Relaxed structures: Pm-3m CsBr(100) on Fd-3m Si(100)

4 cells of CsBr(100) on 5 of Si(100), with [010] along [01-3]; the film is strained by +0.5% and +0.5% in the plane and −0.2% along its normal. The learned potential PET-MAD placed the film on the substrate, for up to three pairs of terminations. DFT then relaxed up to 6 Å on each side of the interface, with the rest of the substrate held and the rest of the film rigid, and the same atoms of each slab alone.

The interface (20 Br, 20 Cs, 10 H and 85 Si atoms), relaxed in r2SCAN+rVV10:
135
Lattice="3.8403 7.6806 0 -7.6806 3.8403 0 0 0 60.48" pbc="T T F"
H -1.918 1.659 7.557
H -5.758 5.5 7.557
H -1.918 5.5 7.557
H 1.923 5.5 7.557
H -1.918 9.34 7.557
H -5.766 3.691 8.707
H -1.926 3.691 8.707
H -5.766 7.531 8.707
H -1.926 7.531 8.707
H 1.915 7.531 8.707
Si -1.921 2.223 8.93
Si -5.761 6.063 8.93
Si -1.92 6.063 8.93
Si 1.92 6.063 8.93
Si -1.921 9.904 8.93
Si -0.001 1.895 10.222
Si -3.842 5.736 10.222
Si -0.001 5.736 10.222
Si -3.842 9.576 10.222
Si -0.001 9.576 10.222
Si -3.84 3.818 11.578
Si 0 3.818 11.578
Si -3.84 7.658 11.578
Si 0 7.658 11.578
Si -3.84 11.498 11.578
Si -5.761 3.842 12.934
Si -1.921 3.842 12.934
Si 1.92 3.842 12.934
Si -1.921 7.683 12.934
Si 1.92 7.683 12.934
Si -1.92 1.92 14.289
Si -5.76 5.76 14.289
Si -1.92 5.76 14.289
Si 1.92 5.76 14.289
Si -1.92 9.601 14.289
Si -3.84 1.92 15.646
Si 0 1.92 15.646
Si -3.84 5.76 15.646
Si 0 5.76 15.646
Si -3.84 9.601 15.646
Si 0 0 17.004
Si -3.84 3.84 17.004
Si 0 3.84 17.004
Si -3.84 7.681 17.004
Si 0 7.681 17.004
Si -5.76 3.84 18.362
Si -1.92 3.84 18.362
Si 1.92 3.84 18.362
Si -1.92 7.681 18.362
Si 1.92 7.681 18.362
Si -1.92 1.92 19.72
Si -5.76 5.76 19.72
Si -1.92 5.76 19.72
Si 1.92 5.76 19.72
Si -1.92 9.601 19.72
Si -3.84 1.92 21.077
Si 0 1.92 21.077
Si -3.84 5.76 21.077
Si 0 5.76 21.077
Si -3.84 9.601 21.077
Si 0 0 22.435
Si -3.84 3.84 22.435
Si 0 3.84 22.435
Si -3.84 7.681 22.435
Si 0 7.681 22.435
Si -5.76 3.84 23.793
Si -1.92 3.84 23.793
Si 1.92 3.84 23.793
Si -1.92 7.681 23.793
Si 1.92 7.681 23.793
Si -1.92 1.92 25.151
Si -5.76 5.76 25.151
Si -1.92 5.76 25.151
Si 1.92 5.76 25.151
Si -1.92 9.601 25.151
Si -0.006 1.832 26.522
Si -3.835 1.976 26.487
Si -0.001 5.704 26.47
Si -3.836 5.856 26.514
Si -3.843 9.59 26.562
Si 0.002 7.673 27.726
Si 0.013 3.758 27.82
Si -3.856 3.944 27.825
Si -3.863 7.713 28.008
Si -3.833 11.468 27.988
Si -1.911 3.877 29.18
Si 1.816 7.507 29.241
Si -1.794 7.773 29.213
Si 1.802 3.82 29.318
Si -5.682 3.87 29.292
Si -2.823 1.877 29.982
Si -1.087 5.804 30.293
Si -1.221 9.635 30.601
Si 1.291 5.695 30.717
Si -5.487 5.76 30.689
Br -0.007 1.399 31.874
Br -2.095 6.102 32.441
Cs -3.574 9.314 33.428
Cs 0.699 7.7 33.808
Cs -5.005 5.288 34.195
Cs -1.034 3.533 34.349
Br -0.225 0.536 36.117
Br 1.782 4.49 36.105
Br -4.022 2.541 36.163
Br -2.099 6.448 36.177
Cs -1.141 3.501 38.264
Cs -4.981 5.421 38.264
Cs 0.779 7.341 38.264
Cs -3.061 9.261 38.264
Br -0.181 0.621 40.396
Br -4.021 2.541 40.396
Br 1.739 4.461 40.396
Br -2.101 6.381 40.396
Cs -1.141 3.501 42.527
Cs -4.981 5.421 42.527
Cs 0.779 7.341 42.527
Cs -3.061 9.261 42.527
Br -0.181 0.621 44.659
Br -4.021 2.541 44.659
Br 1.739 4.461 44.659
Br -2.101 6.381 44.659
Cs -1.141 3.501 46.79
Cs -4.981 5.421 46.79
Cs 0.779 7.341 46.79
Cs -3.061 9.261 46.79
Br -4.024 2.542 48.799
Br 1.736 4.463 48.799
Br -0.182 0.622 49.019
Br -2.102 6.382 49.019
Cs -1.135 3.507 51.055
Cs -4.982 5.423 51.052
Cs 0.779 7.343 51.052
Cs -3.056 9.268 51.055
Br -4.017 2.551 52.847
Br 1.743 4.471 52.847

The strained slab of Pm-3m CsBr(100) alone (20 Br and 20 Cs atoms), relaxed in r2SCAN+rVV10:
40
Lattice="3.8403 7.6806 0 -7.6806 3.8403 0 0 0 34.56" pbc="T T F"
Br -0.191 0.607 7.008
Br -2.111 6.368 7.008
Cs -1.15 3.486 8.749
Cs -3.07 9.246 8.749
Cs -4.99 5.404 8.75
Cs 0.77 7.324 8.75
Br -4.03 2.522 10.77
Br 1.731 4.443 10.77
Br -0.19 0.602 11.007
Br -2.11 6.363 11.007
Cs -1.15 3.481 13.017
Cs -4.991 5.402 13.017
Cs 0.77 7.322 13.017
Cs -3.07 9.242 13.017
Br -0.19 0.601 15.149
Br -4.03 2.521 15.149
Br 1.73 4.441 15.149
Br -2.11 6.362 15.149
Cs -1.15 3.481 17.28
Cs -4.991 5.402 17.28
Cs 0.77 7.322 17.28
Cs -3.07 9.242 17.28
Br -0.19 0.601 19.412
Br -4.03 2.521 19.412
Br 1.73 4.441 19.412
Br -2.11 6.362 19.412
Cs -1.15 3.481 21.543
Cs -4.991 5.402 21.543
Cs 0.77 7.322 21.543
Cs -3.07 9.242 21.543
Br -4.034 2.523 23.552
Br 1.727 4.443 23.552
Br -0.192 0.602 23.773
Br -2.112 6.362 23.773
Cs -1.145 3.488 25.808
Cs -4.991 5.404 25.805
Cs 0.769 7.324 25.805
Cs -3.065 9.248 25.808
Br -4.027 2.531 27.6
Br 1.734 4.451 27.6

The interface (20 Br, 20 Cs, 10 H and 85 Si atoms), relaxed in r2SCAN+rVV10:
135
Lattice="3.8403 7.6806 0 -7.6806 3.8403 0 0 0 60.48" pbc="T T F"
H -1.918 1.659 6.971
H -5.758 5.5 6.971
H -1.918 5.5 6.971
H 1.923 5.5 6.971
H -1.918 9.34 6.971
H -5.766 3.691 8.12
H -1.926 3.691 8.12
H -5.766 7.531 8.12
H -1.926 7.531 8.12
H 1.915 7.531 8.12
Si -1.921 2.223 8.344
Si -5.761 6.063 8.344
Si -1.92 6.063 8.344
Si 1.92 6.063 8.344
Si -1.921 9.904 8.344
Si -0.001 1.895 9.635
Si -3.842 5.736 9.635
Si -0.001 5.736 9.635
Si -3.842 9.576 9.635
Si -0.001 9.576 9.635
Si -3.84 3.818 10.992
Si 0 3.818 10.992
Si -3.84 7.658 10.992
Si 0 7.658 10.992
Si -3.84 11.498 10.992
Si -5.761 3.842 12.348
Si -1.921 3.842 12.348
Si 1.92 3.842 12.348
Si -1.921 7.683 12.348
Si 1.92 7.683 12.348
Si -1.92 1.92 13.703
Si -5.76 5.76 13.703
Si -1.92 5.76 13.703
Si 1.92 5.76 13.703
Si -1.92 9.601 13.703
Si -3.84 1.92 15.06
Si 0 1.92 15.06
Si -3.84 5.76 15.06
Si 0 5.76 15.06
Si -3.84 9.601 15.06
Si 0 0 16.418
Si -3.84 3.84 16.418
Si 0 3.84 16.418
Si -3.84 7.681 16.418
Si 0 7.681 16.418
Si -5.76 3.84 17.776
Si -1.92 3.84 17.776
Si 1.92 3.84 17.776
Si -1.92 7.681 17.776
Si 1.92 7.681 17.776
Si -1.92 1.92 19.134
Si -5.76 5.76 19.134
Si -1.92 5.76 19.134
Si 1.92 5.76 19.134
Si -1.92 9.601 19.134
Si -3.84 1.92 20.491
Si 0 1.92 20.491
Si -3.84 5.76 20.491
Si 0 5.76 20.491
Si -3.84 9.601 20.491
Si 0 0 21.849
Si -3.84 3.84 21.849
Si 0 3.84 21.849
Si -3.84 7.681 21.849
Si 0 7.681 21.849
Si -5.76 3.84 23.207
Si -1.92 3.84 23.207
Si 1.92 3.84 23.207
Si -1.92 7.681 23.207
Si 1.92 7.681 23.207
Si -1.92 1.92 24.565
Si -5.76 5.76 24.565
Si -1.92 5.76 24.565
Si 1.92 5.76 24.565
Si -1.92 9.601 24.565
Si 0.006 1.987 25.893
Si -3.831 5.691 25.931
Si 0 5.825 25.915
Si -3.846 9.53 25.916
Si -3.844 1.921 25.975
Si -7.662 3.849 27.141
Si 0.028 3.927 27.27
Si -3.858 7.587 27.316
Si -3.846 3.822 27.391
Si 0.001 7.689 27.368
Si 2.01 7.671 28.628
Si -5.863 3.924 28.653
Si -1.856 3.968 28.719
Si -5.792 7.545 28.689
Si -1.91 7.498 28.756
Si -0.913 1.963 29.48
Si -2.741 9.543 29.481
Si 2.7 5.691 29.618
Si -6.343 5.729 30.105
Si -2.597 5.726 30.119
Cs -3.837 2.583 32.745
Cs 1.997 4.356 32.95
Br 1.009 7.34 34.435
Br -0.95 3.458 34.47
Br -2.788 9.228 34.505
Br -4.73 5.357 34.601
Cs 0.036 0.573 36.472
Cs -1.825 6.348 36.479
Cs -3.773 2.492 36.761
Cs 1.985 4.424 36.801
Br -0.893 3.458 38.766
Br -4.734 5.378 38.766
Br 1.027 7.298 38.766
Br -2.813 9.219 38.766
Cs 0.067 0.578 40.897
Cs -3.774 2.498 40.897
Cs 1.987 4.418 40.897
Cs -1.853 6.338 40.897
Br -0.893 3.458 43.029
Br -4.734 5.378 43.029
Br 1.027 7.298 43.029
Br -2.813 9.219 43.029
Cs 0.067 0.578 45.16
Cs -3.774 2.498 45.16
Cs 1.987 4.418 45.16
Cs -1.853 6.338 45.16
Br -0.893 3.458 47.292
Br -4.734 5.378 47.292
Br 1.027 7.298 47.292
Br -2.813 9.219 47.292
Cs 0.069 0.575 49.299
Cs -1.852 6.336 49.299
Cs -3.772 2.495 49.561
Cs 1.989 4.415 49.561
Br -0.891 3.451 51.578
Br -4.734 5.378 51.579
Br 1.026 7.298 51.579
Br -2.811 9.211 51.578
Cs 0.067 0.569 53.336
Cs -1.853 6.33 53.336

The strained slab of Pm-3m CsBr(100) alone (20 Br and 20 Cs atoms), relaxed in r2SCAN+rVV10:
40
Lattice="3.8403 7.6806 0 -7.6806 3.8403 0 0 0 34.56" pbc="T T F"
Cs -3.755 2.477 7.07
Cs 2.006 4.397 7.07
Br -0.875 3.441 8.736
Br -4.715 5.358 8.735
Br 1.046 7.278 8.735
Br -2.795 9.201 8.736
Cs 0.085 0.561 10.731
Cs -1.836 6.321 10.731
Cs -3.756 2.481 11.023
Cs 2.005 4.402 11.023
Br -0.876 3.443 13.018
Br -4.716 5.363 13.018
Br 1.044 7.283 13.018
Br -2.796 9.203 13.018
Cs 0.084 0.563 15.149
Cs -3.756 2.483 15.149
Cs 2.004 4.403 15.149
Cs -1.836 6.323 15.149
Br -0.876 3.443 17.28
Br -4.716 5.363 17.28
Br 1.044 7.283 17.28
Br -2.796 9.203 17.28
Cs 0.084 0.563 19.412
Cs -3.756 2.483 19.412
Cs 2.004 4.403 19.412
Cs -1.836 6.323 19.412
Br -0.876 3.443 21.543
Br -4.716 5.363 21.543
Br 1.044 7.283 21.543
Br -2.796 9.203 21.543
Cs 0.086 0.56 23.551
Cs -1.834 6.321 23.551
Cs -3.755 2.48 23.812
Cs 2.006 4.4 23.812
Br -0.874 3.436 25.83
Br -4.717 5.363 25.83
Br 1.044 7.283 25.83
Br -2.794 9.196 25.83
Cs 0.085 0.554 27.588
Cs -1.836 6.315 27.588
